Relaxed surfaces of CdGeP2 (I-42d)

Miller indices refer to the conventional cell with roughly a = 5.8 Å, c = 10.9 Å. A slab's termination, or an adsorbate's site, needn't be the most stable one. Unless it was free, the lattice is the bulk crystal's, which may come from another functional.

A (110) slab (6 Cd, 6 Ge and 12 P atoms), relaxed in r2SCAN:
24
Lattice="6.7742 0 0 -1.8734 6.51 0 0 0 24.8394" pbc="T T F"
P 2.664 5.82 6.855
P -0.076 2.335 7.355
Cd 2.249 3.463 7.696
Ge 6.401 0.064 7.775
P -0.756 5.568 9.199
Cd 1.662 6.472 9.195
Ge -0.87 3.226 9.352
P 3.692 2.494 9.563
P 0.302 2.519 11.27
Cd -1.787 6.485 11.41
Ge 2.533 3.207 11.463
P 2.585 5.547 11.461
P 3.522 2.292 13.378
Cd -0.85 3.23 13.43
Ge 1.596 6.462 13.377
P -0.634 5.774 13.569
P 2.755 5.749 15.277
Ge -1.807 6.481 15.488
P 0.18 2.313 15.641
Cd 2.598 3.217 15.645
Cd 3.186 0.208 17.144
Ge 5.464 3.319 17.064
P -1.013 5.59 17.485
P 3.601 2.565 17.985

A (102) slab (12 Cd, 12 Ge and 24 P atoms), relaxed in r2SCAN:
48
Lattice="5.7619 0 0 0 15.8101 0 0 0 24.507" pbc="T T F"
P 4.322 2.205 6.882
P 4.571 5.897 7.111
P 3.963 13.767 7.081
P 4.228 9.578 7.375
Cd 5.376 15.792 7.624
Cd 5.459 11.843 7.695
Ge 5.43 3.871 7.791
Ge 5.515 7.796 7.952
Cd 3.023 1.799 9.138
Cd 2.954 5.761 9.178
Ge 3.022 13.691 9.158
P 1.561 7.877 9.285
Ge 2.934 9.793 9.311
P 1.689 11.74 9.269
P 1.532 15.522 9.341
P 1.352 3.787 9.357
P 4.381 13.73 11.107
P 4.608 1.71 11.206
Ge 0.11 15.532 11.224
Ge 0.103 3.68 11.34
P 4.408 5.512 11.321
P 4.203 9.652 11.282
Cd 0.1 11.632 11.291
Cd 0.046 7.659 11.399
Cd 2.927 1.604 13.108
P 1.528 3.751 13.186
Ge 2.984 5.583 13.167
Cd 2.981 13.441 13.216
P 1.322 15.421 13.225
P 1.728 7.553 13.301
Ge 2.991 9.541 13.283
P 1.5 11.343 13.4
P 4.233 5.476 15.15
P 4.442 1.386 15.222
P 4.413 9.551 15.166
P 4.569 13.333 15.238
Ge 0.053 15.28 15.196
Cd 0.073 3.502 15.329
Ge 0.141 11.382 15.349
Cd 0.142 7.464 15.369
Ge 2.634 1.467 16.555
Ge 2.549 5.392 16.716
Cd 2.578 13.23 16.812
Cd 2.496 9.281 16.883
P 1.347 15.495 17.132
P 1.69 3.366 17.396
P 1.082 11.306 17.426
P 1.441 7.058 17.625

A (001) slab (12 Cd, 12 Ge and 24 P atoms), relaxed in r2SCAN:
48
Lattice="5.7619 0 0 0 11.5238 0 0 0 30.6162" pbc="T T F"
P 3.798 2.281 7.072
P 1.987 3.581 7.092
Ge 0.004 2.922 8.462
Cd 3.188 0.449 8.674
Cd 2.564 5.435 8.689
Ge 5.032 8.074 8.771
P 4.6 10.128 9.74
P 1.174 1.433 9.892
P 4.601 4.396 9.904
P 1.21 7.252 9.886
Cd 2.916 2.885 11.191
Cd 2.923 8.672 11.167
Ge 0.059 5.774 11.299
Ge 0.047 11.487 11.263
P 4.352 1.234 12.582
P 1.497 4.502 12.619
P 4.354 7.045 12.597
P 1.5 10.241 12.603
Cd 0.034 2.864 13.936
Ge 2.923 0 13.959
Ge 2.933 5.767 13.954
Cd 0.041 8.64 13.973
P 1.664 1.44 15.308
P 4.18 4.314 15.298
P 1.683 7.202 15.308
P 4.18 10.091 15.318
Cd 0.041 5.764 16.643
Cd 0.034 0.017 16.68
Ge 2.923 2.881 16.658
Ge 2.933 8.637 16.662
P 4.352 1.647 18.034
P 1.5 4.164 18.014
P 4.354 7.36 18.019
P 1.497 9.903 17.998
Ge 0.059 8.631 19.318
Ge 0.047 2.918 19.353
Cd 2.923 5.733 19.449
Cd 2.916 11.52 19.425
P 1.174 1.448 20.725
P 1.21 7.153 20.731
P 4.601 10.008 20.712
P 4.6 4.277 20.876
Ge 5.032 6.331 21.845
Cd 3.188 2.432 21.942
Cd 2.564 8.97 21.927
Ge 0.004 11.483 22.155
P 3.798 0.6 23.544
P 1.987 10.823 23.524

A (103) slab (16 Cd, 16 Ge and 32 P atoms), relaxed in r2SCAN with the first 26 atoms held:
64
Lattice="5.7619 0 0 0 20.395 0 0 0 26.6119" pbc="T T F"
P 1.44 5.078 11.115
P 4.321 15.275 11.115
Cd 2.881 7.181 11.395
Cd 0 17.378 11.395
P 1.247 9.12 11.777
P 4.128 19.317 11.777
Cd 0 0.861 12.159
Cd 2.881 11.059 12.159
P 4.321 2.964 12.439
P 1.44 13.162 12.439
Ge 0 4.739 12.924
Ge 2.881 14.937 12.924
P 4.515 6.678 13.306
P 1.634 16.875 13.306
Ge 0 8.617 13.688
Ge 2.881 18.814 13.688
P 1.44 0.194 14.173
P 4.321 10.392 14.173
Cd 2.881 2.297 14.453
Cd 0 12.495 14.453
P 1.247 4.236 14.835
P 4.128 14.434 14.835
Cd 2.881 6.175 15.217
Cd 0 16.373 15.217
P 1.44 8.278 15.497
P 4.321 18.476 15.497
P 2.318 5.475 7.535
P 1.435 9.567 7.931
P 4.135 20.099 7.952
Ge 2.718 7.654 8.282
Ge 5.124 18 8.351
P 3.771 4.084 8.531
P 1 13.871 8.474
Cd 5.422 1.734 8.612
Cd 2.506 11.837 8.672
Cd 0.116 5.454 8.975
Cd 2.528 15.665 9.33
P 1.455 18.04 9.287
P 4.595 7.648 9.494
Ge 0.047 9.592 9.833
Ge 2.827 19.869 9.848
P 1.611 1.459 10.239
P 4.523 11.509 10.197
Ge 0.052 13.477 10.534
Ge 2.907 3.394 10.625
Ge 0.026 20.16 15.987
Ge 2.933 10.076 16.078
P 4.491 1.699 16.373
P 1.642 12.045 16.415
Ge 5.707 3.685 16.764
Ge 2.928 13.962 16.779
P 1.714 15.905 17.118
P 4.336 5.513 17.325
Cd 5.409 7.888 17.282
Cd 2.997 18.099 17.637
Cd 5.387 11.717 17.94
Cd 2.541 1.424 18
P 3.881 9.682 18.138
P 0.89 19.469 18.081
Ge 2.243 5.553 18.261
Ge 5.599 15.9 18.329
P 1.254 3.454 18.66
P 4.316 13.987 18.681
P 5.199 18.078 19.077

A (116) slab (14 Cd, 14 Ge and 28 P atoms), relaxed in r2SCAN with the first 24 atoms held:
56
Lattice="8.1485 0 0 0 13.3674 0 0 0 24.7451" pbc="T T F"
Cd 0 5.917 10.489
Ge 4.074 5.917 10.489
Cd 2.037 12.6 10.489
Ge 6.111 12.6 10.489
P 1.9 1.769 10.846
P 0.137 8.452 10.846
P 6.248 1.518 10.957
P 3.937 8.202 10.957
Ge 0 2.191 12.139
Cd 4.074 2.191 12.139
Ge 2.037 8.875 12.139
Cd 6.111 8.875 12.139
P 4.211 4.727 12.496
P 5.975 11.411 12.496
P 8.012 4.477 12.606
P 2.174 11.16 12.606
Cd 2.037 5.149 13.788
Ge 6.111 5.149 13.788
Cd 0 11.833 13.788
Ge 4.074 11.833 13.788
P 0.137 1.001 14.145
P 1.9 7.685 14.145
P 3.937 0.751 14.256
P 6.248 7.435 14.256
P 0.229 2.767 7.271
P 1.808 9.45 7.271
P 3.915 2.392 7.494
P 6.271 9.076 7.494
Ge 4.94 0.413 7.561
Ge 5.245 7.097 7.561
Cd 7.779 0.401 7.653
Cd 2.406 7.084 7.653
Ge 1.983 2.864 8.747
Cd 6.221 3.047 8.684
Ge 0.054 9.548 8.747
Cd 3.964 9.731 8.684
P 5.975 5.571 9.219
P 4.211 12.255 9.219
P 2.163 5.182 9.315
P 8.023 11.865 9.315
Ge 1.965 1.264 15.484
Cd 6.104 1.42 15.477
Ge 0.072 7.947 15.484
Cd 4.082 8.104 15.477
P 1.913 3.568 15.933
P 5.783 4.014 15.879
P 0.124 10.252 15.933
P 4.403 10.698 15.879
Ge 3.676 4.794 16.576
Ge 6.509 11.478 16.576
Cd 7.994 4.831 16.827
Cd 2.192 11.515 16.827
P 7.116 0.093 17.517
P 3.069 6.776 17.517
P 1.172 0.312 17.564
P 0.865 6.996 17.564

A (100) slab (16 Cd, 16 Ge and 32 P atoms), relaxed in r2SCAN:
64
Lattice="10.8241 0 0 0 11.5238 0 0 0 25.9038" pbc="T T F"
P 4.886 3.731 7.219
P 8.644 4.912 7.219
P 6.266 2.006 7.39
P 7.264 6.637 7.39
Ge 8.336 8.778 8.545
Ge 5.194 11.388 8.545
Ge 7.886 3.163 8.758
Ge 5.644 5.479 8.758
Cd 3.112 3.079 8.866
Cd 10.418 5.564 8.866
Cd 3.469 9.284 8.882
Cd 10.061 10.882 8.882
P 6.765 10.083 9.788
P 9.421 1.695 9.859
P 4.109 6.948 9.859
P 4.017 1.122 10.134
P 9.513 7.521 10.134
P 1.353 4.321 10.155
P 1.353 10.083 10.242
P 6.765 4.321 10.367
Cd 8.05 0.022 11.435
Ge 10.799 2.857 11.419
Ge 2.732 5.786 11.419
Cd 5.48 8.62 11.435
Ge 2.632 0.011 11.573
Cd 5.246 2.756 11.618
Cd 8.284 5.887 11.618
Ge 0.074 8.632 11.573
P 1.306 1.494 12.75
P 1.4 7.149 12.75
P 9.414 9.882 12.94
P 4.116 10.285 12.94
P 9.528 4.12 12.964
P 4.002 4.523 12.964
P 6.718 1.387 13.154
P 6.813 7.256 13.154
Cd 10.658 0.125 14.286
Ge 8.044 2.87 14.33
Ge 5.486 5.773 14.33
Cd 2.872 8.518 14.286
Ge 5.387 0.024 14.485
Cd 2.638 2.858 14.468
Cd 0.068 5.784 14.468
Ge 8.144 8.619 14.485
P 1.353 10.083 15.537
P 6.765 4.321 15.662
P 6.765 10.083 15.749
P 9.429 1.759 15.77
P 4.101 6.884 15.77
P 4.009 1.186 16.045
P 9.521 7.457 16.045
P 1.353 4.321 16.115
Cd 4.649 3.523 17.022
Cd 8.881 5.12 17.022
Cd 5.006 8.84 17.038
Cd 8.524 11.326 17.038
Ge 0.232 8.925 17.146
Ge 2.474 11.241 17.146
Ge 10.606 3.017 17.359
Ge 2.924 5.626 17.359
P 0.854 0.875 18.514
P 1.852 7.768 18.514
P 3.232 9.493 18.685
P 10.298 10.674 18.685

A (211) slab (10 Cd, 10 Ge and 20 P atoms), relaxed in r2SCAN with the first 14 atoms held:
40
Lattice="6.7742 0 0 -0.577 10.5809 0 0 0 26.4319" pbc="T T F"
P 1.935 2.34 11.179
Ge 2.81 8.228 11.577
P 0.586 8.93 11.722
Ge 1.873 4.439 12.203
P 6.424 5.037 12.601
Cd 0.937 0.651 12.83
P 5.322 1.45 13.312
Cd 6.197 7.443 13.457
P 3.809 8.348 13.686
Ge 5.26 3.655 14.084
P 3.037 4.358 14.228
Ge 3.747 10.447 14.71
P 2.1 0.464 15.108
Cd 2.81 6.659 15.337
Ge 4.402 3.837 7.32
P 2.085 3.611 7.475
P 0.7 0.123 8.09
P 6.101 7.041 8.363
Cd 2.418 10.034 8.501
Cd 1.475 5.814 8.626
Ge 0.923 2.311 9.029
P 5.44 2.926 9.212
Ge -0.487 8.944 9.602
Cd 5.365 5.365 10.196
P 4.096 9.625 10.219
P 2.91 6.022 10.805
Cd 4.332 1.519 10.957
P 0.436 7.468 15.653
Cd 1.948 2.856 16.037
P 6.33 3.798 16.213
Ge 0.395 9.521 16.666
P 4.93 10.488 16.798
Ge 6.314 5.956 17.103
Cd 4.795 2.337 17.576
P 4.163 6.623 17.586
Cd 3.405 8.99 18.091
Ge 2.67 5.186 18.427
P 2.601 2.981 18.632
P 1.045 8.747 18.904
P 0.808 6.514 19.049
